Relaxed point defects in Tl4HfS4 (P-1)

Each is one defect in a periodic cell, named by the atoms that it adds and removes. Nearby atoms may have rearranged, and its site needn't be the most stable one. Unless it was free, the lattice is the bulk crystal's, which may come from another functional.

P in place of one S atom (Hf10PS39Tl40, charge -1), relaxed in r2SCAN+rVV10:
90
Lattice="9.0078 9.0239 -0.0126 -9.0551 9.0302 0.0091 -3.9515 -3.6841 14.4534" pbc="T T T"
Tl -5.49 7.056 0.009
Tl 3.544 7.051 0.002
S 6.547 8.38 0.038
Hf -9.038 9.033 0.01
Hf -0.02 9.029 0.038
Tl -3.602 11.018 0.008
Tl 5.469 11.021 0.004
Tl -2.097 5.386 0.112
S -2.496 8.379 0.057
Tl -2.148 14.419 0.119
S 0.537 6.555 0.307
S 0.516 15.571 0.298
S -8.947 9.103 2.569
S 0.06 9.13 2.566
P 1.426 4.06 2.811
S -5.842 7.216 2.849
S 3.175 7.277 2.848
Tl 2.746 10.195 2.782
Tl -6.292 10.289 2.825
S 1.313 13.18 2.803
Tl -1.169 3.074 2.885
Tl -4.571 4.669 2.888
Tl 4.334 4.684 2.854
Hf 0.781 6.503 2.888
Tl 6.155 8.775 2.945
Tl -1.32 12.077 2.871
Hf 0.744 15.611 2.868
Tl -2.909 8.764 2.959
S -1.772 6.109 3.237
S -1.775 15.126 3.222
S -8.28 6.631 5.456
S 0.736 6.62 5.46
Tl 1.838 3.914 5.607
Tl 1.827 12.96 5.641
S -4.203 5.33 5.73
S 4.845 5.314 5.699
Tl 0.397 0.573 5.766
Tl -3.646 2.258 5.797
S -1.121 3.512 5.849
Hf -1.77 5.928 5.777
Tl -5.375 7.928 5.777
Tl 3.661 7.901 5.78
Tl 0.38 9.569 5.77
Tl -3.677 11.29 5.802
S -1.107 12.533 5.813
Hf -1.783 14.954 5.759
S -2.288 -0.597 6.094
S -2.313 8.436 6.108
S -1.689 5.95 8.348
S -1.713 14.965 8.327
S -2.889 1.828 8.629
Tl -0.317 3.1 8.621
Tl -7.665 6.46 8.646
Tl 1.368 6.451 8.621
S -2.922 10.868 8.623
Tl -0.364 12.123 8.624
Tl -4.414 13.817 8.628
Hf -2.215 -0.586 8.658
Tl -4.368 4.788 8.668
Hf -2.238 8.451 8.667
S -8.838 9.053 8.715
S 0.188 9.062 8.722
Tl -5.814 1.41 8.788
Tl -5.861 10.435 8.796
S -4.738 7.744 9.002
S 4.291 7.741 8.979
S -2.201 -0.769 11.201
S -2.226 8.273 11.22
Tl -10.143 5.614 11.505
Tl -1.119 5.604 11.491
Hf -4.722 -1.259 11.567
S -5.321 1.168 11.634
Tl -2.689 2.257 11.589
S -7.176 7.125 11.6
S 1.863 7.115 11.58
Hf -4.749 7.773 11.58
Tl -8.452 9.675 11.572
Tl 0.607 9.669 11.557
S -5.349 10.201 11.642
Tl -2.73 11.312 11.568
Tl -6.745 4.185 11.674
Tl 2.28 4.176 11.658
S 4.968 5.239 11.863
S -4.069 5.257 11.885
S -4.499 -1.209 14.119
S -4.53 7.83 14.136
Tl -1.866 0.009 14.443
S -10.53 6.008 14.406
S -1.503 6.002 14.396
Tl -1.881 8.989 14.356

P in place of one S atom (Hf10PS39Tl40, charge +1), relaxed in r2SCAN+rVV10:
90
Lattice="9.0078 9.0239 -0.0126 -9.0551 9.0302 0.0091 -3.9515 -3.6841 14.4534" pbc="T T T"
Tl -2.187 5.369 0.025
S 6.506 8.327 -0.001
S 2.434 9.627 0.012
S -2.529 8.407 0.079
Tl -2.168 14.392 0.11
S 0.419 6.57 0.315
S 0.499 15.547 0.313
S -9.035 9.08 2.557
S 0.072 9.196 2.588
P 1.963 4.607 2.831
S 2.992 6.548 2.783
Tl -6.364 10.145 2.764
Tl 2.763 10.222 2.812
S 1.424 13.174 2.846
Tl -0.835 3.199 2.862
Tl -4.611 4.662 2.905
Hf 0.46 6.773 2.872
S -5.846 7.261 2.852
Tl 6.151 8.652 2.91
Tl -1.131 12.036 2.9
Hf 0.738 15.609 2.868
Tl -2.954 8.809 2.969
Tl -4.231 13.147 3.058
S -1.868 6.066 3.219
S -1.762 15.081 3.223
S -8.277 6.651 5.449
S 0.657 6.736 5.437
Tl 1.955 4.099 5.707
S -4.206 5.341 5.739
S 4.875 5.345 5.718
Tl 3.701 7.887 5.709
Tl 1.838 12.996 5.738
Tl 0.424 0.593 5.796
Tl -3.609 2.267 5.791
S -1.058 3.554 5.77
Hf -1.789 5.952 5.841
Tl -5.386 7.937 5.831
S -1.107 12.546 5.845
Hf -1.756 14.971 5.798
Tl 0.382 9.641 5.862
Tl -3.642 11.247 5.923
S -2.266 -0.576 6.081
S -2.335 8.465 6.123
S -1.705 14.993 8.341
S -1.697 5.948 8.36
Hf -2.219 -0.558 8.645
S -2.886 1.864 8.598
Tl -0.298 3.12 8.596
Tl 1.372 6.489 8.616
Tl -4.415 13.831 8.642
Tl -4.404 4.794 8.661
Tl -7.668 6.48 8.654
Hf -2.25 8.465 8.687
S -8.842 9.075 8.725
S 0.173 9.08 8.748
S -2.925 10.877 8.672
Tl -0.366 12.146 8.668
Tl -5.834 1.43 8.765
Tl -5.879 10.456 8.807
S 4.279 7.765 8.94
S -4.748 7.76 9.008
S -2.229 -0.763 11.189
S -2.241 8.267 11.235
Hf -4.744 -1.248 11.534
Tl -2.72 2.262 11.538
Tl -10.168 5.613 11.481
Tl -1.104 5.614 11.509
S -5.343 1.173 11.609
Tl 2.25 4.159 11.608
S -7.188 7.122 11.593
S 1.842 7.115 11.58
Hf -4.769 7.8 11.567
Tl -8.454 9.673 11.564
Tl 0.59 9.679 11.565
Tl -2.739 11.316 11.605
Tl -6.788 4.193 11.677
S -5.371 10.209 11.659
S 4.939 5.237 11.841
S -4.081 5.255 11.881
S -4.53 -1.221 14.111
S -4.544 7.831 14.141
Tl -1.861 -0.032 14.313
Tl -0.494 3.266 14.346
Tl -1.877 8.963 14.331
Tl -9.458 3.363 14.436
Hf 5.017 5.314 14.396
Hf -4.016 5.363 14.391
S -10.579 5.993 14.393
Tl -7.581 7.329 14.421
Tl 1.503 7.29 14.438

P in place of one S atom (Hf10PS39Tl40, charge +3), loosely relaxed in r2SCAN+rVV10:
90
Lattice="9.0078 9.0239 -0.0126 -9.0551 9.0302 0.0091 -3.9515 -3.6841 14.4534" pbc="T T T"
Tl -5.49 6.9 0.034
S -2.279 8.199 0.038
Tl -3.555 10.83 0.02
Tl 5.471 10.986 0.006
Tl -2.132 5.223 0.07
Tl 3.628 7 0.1
S 6.49 8.349 0.074
Tl -2.182 14.404 0.056
S 0.484 15.521 0.314
S 0.745 5.907 0.788
P 1.09 4.516 2.265
S -8.975 9.148 2.546
S 0.032 9.264 2.491
Tl -6.305 10.191 2.701
Tl -1.346 3.001 2.846
Tl 2.777 10.281 2.789
S 1.317 13.219 2.817
Tl -4.645 4.733 2.946
Tl 4.496 4.824 2.942
S -5.89 7.3 2.885
Tl -2.918 8.756 2.948
Tl -1.346 12.171 2.909
Hf 0.701 15.633 2.878
S 3.135 7.365 3.004
Tl 6.18 8.822 2.995
Hf 0.678 6.972 3.16
S -1.871 15.179 3.22
S -1.739 6.166 3.281
Tl 1.894 3.997 5.404
S -8.341 6.642 5.443
S 0.741 6.642 5.601
S -1.025 3.524 5.668
S 4.797 5.345 5.736
Tl 1.8 12.987 5.681
S -4.201 5.304 5.752
Hf -1.811 5.952 5.837
Tl -5.387 7.914 5.826
Tl -8.617 9.575 5.812
Tl -3.696 11.278 5.822
S -1.147 12.549 5.806
Hf -1.812 14.966 5.799
Tl -3.646 2.249 5.872
Tl 3.668 7.998 5.934
Tl 0.365 9.682 5.87
S -2.298 -0.57 6.117
S -2.325 8.444 6.099
S -1.727 14.977 8.327
S -1.702 5.925 8.356
Tl -0.285 3.095 8.536
Tl -7.669 6.454 8.646
S -2.911 10.861 8.617
Tl -0.362 12.134 8.638
Hf -2.2 -0.572 8.667
S -2.844 1.868 8.681
Tl -4.398 4.766 8.683
Tl 1.377 6.448 8.734
Hf -2.228 8.455 8.672
S 0.198 9.049 8.73
S -8.826 9.051 8.735
Tl -5.856 10.461 8.735
Tl -4.414 13.811 8.699
Tl -5.821 1.425 8.847
S -4.754 7.752 8.96
S 4.303 7.755 9.027
S -2.19 -0.792 11.222
S -2.237 8.277 11.215
Tl -10.141 5.532 11.432
Tl -1.11 5.587 11.467
Hf -4.779 7.828 11.456
Tl -8.385 9.69 11.538
Tl 0.586 9.684 11.545
Hf -4.717 -1.273 11.598
Tl -2.656 2.222 11.594
Tl -6.732 4.141 11.649
Tl 2.224 4.18 11.649
S -7.178 7.108 11.617
S 1.855 7.132 11.647
S -5.371 10.229 11.589
Tl -2.728 11.305 11.553
S -5.295 1.17 11.711
S 4.922 5.217 11.856
S -4.055 5.307 11.869
S -4.432 -1.255 14.146
Tl -1.616 -0.378 14.101
S -4.555 7.951 14.109
Hf -4.007 5.653 14.332
S -10.514 5.806 14.341
S -1.534 5.876 14.389
Tl -1.82 8.964 14.361
Hf -4.012 14.3 14.419

P in place of one S atom (Hf10PS39Tl40, charge +2, atomic moments summing to 0.5 μB), loosely relaxed in r2SCAN+rVV10:
90
Lattice="9.0078 9.0239 -0.0126 -9.0551 9.0302 0.0091 -3.9515 -3.6841 14.4534" pbc="T T T"
Tl -2.215 5.371 0.009
S 6.497 8.326 0.015
S 2.431 9.601 0.011
S -2.537 8.41 0.069
Tl -2.15 14.393 0.094
S 0.394 6.565 0.314
S 0.501 15.552 0.318
S -9.033 9.091 2.576
S 0.049 9.241 2.572
S 2.944 6.451 2.727
Tl -1.049 3.155 2.847
P 1.871 4.626 2.768
Tl -6.339 10.125 2.797
Tl 2.759 10.251 2.812
S 1.414 13.169 2.838
Tl -4.626 4.651 2.907
Hf 0.384 6.843 2.852
S -5.844 7.243 2.851
Tl 6.162 8.672 2.926
Tl -1.132 12.06 2.891
Hf 0.741 15.612 2.873
Tl -2.982 8.839 2.958
Tl -4.167 13.229 3.049
S -1.908 6.096 3.211
S -1.765 15.1 3.241
S 0.676 6.727 5.374
S -8.269 6.645 5.455
Tl 1.967 4.099 5.687
S -4.18 5.315 5.741
S 4.876 5.362 5.728
Tl 1.845 12.99 5.731
Tl 0.455 0.582 5.818
Tl -3.545 2.281 5.791
S -0.973 3.575 5.763
Hf -1.782 5.961 5.841
Tl -5.365 7.916 5.83
Tl 3.776 7.944 5.825
S -1.097 12.548 5.845
Hf -1.743 14.97 5.814
Tl 0.391 9.644 5.852
Tl -3.627 11.248 5.923
S -2.24 -0.573 6.11
S -2.318 8.464 6.117
S -1.684 5.947 8.351
S -1.692 14.993 8.365
S -2.872 1.864 8.602
Tl -0.302 3.112 8.63
Tl 1.38 6.484 8.634
Hf -2.188 -0.556 8.667
Tl -4.401 4.79 8.657
Tl -7.649 6.476 8.66
Hf -2.238 8.465 8.685
S -8.821 9.078 8.745
S 0.197 9.06 8.73
S -2.9 10.877 8.672
Tl -0.343 12.146 8.666
Tl -4.386 13.825 8.672
Tl -5.825 1.437 8.779
Tl -5.847 10.452 8.793
S -4.736 7.761 8.999
S 4.301 7.766 8.959
S -2.213 -0.739 11.235
S -2.23 8.269 11.231
Tl -2.732 2.29 11.526
Tl -10.15 5.614 11.499
Tl -1.103 5.626 11.5
Tl 0.593 9.69 11.55
Hf -4.745 -1.242 11.554
S -5.336 1.181 11.62
Tl 2.265 4.168 11.611
S -7.177 7.128 11.592
S 1.845 7.122 11.58
Hf -4.763 7.81 11.555
Tl -8.412 9.688 11.563
S -5.359 10.22 11.645
Tl -2.723 11.322 11.6
Tl -6.789 4.193 11.667
S 4.947 5.249 11.859
S -4.081 5.258 11.87
S -4.548 -1.221 14.133
S -4.54 7.834 14.133
Tl -1.881 -0.156 14.272
Tl -0.529 3.242 14.279
Tl -1.876 8.953 14.315
Tl -9.451 3.36 14.434
Hf 5.001 5.305 14.414
Hf -4.03 5.37 14.368
S -10.581 6 14.419
Tl -7.562 7.335 14.422
Tl 1.467 7.28 14.435
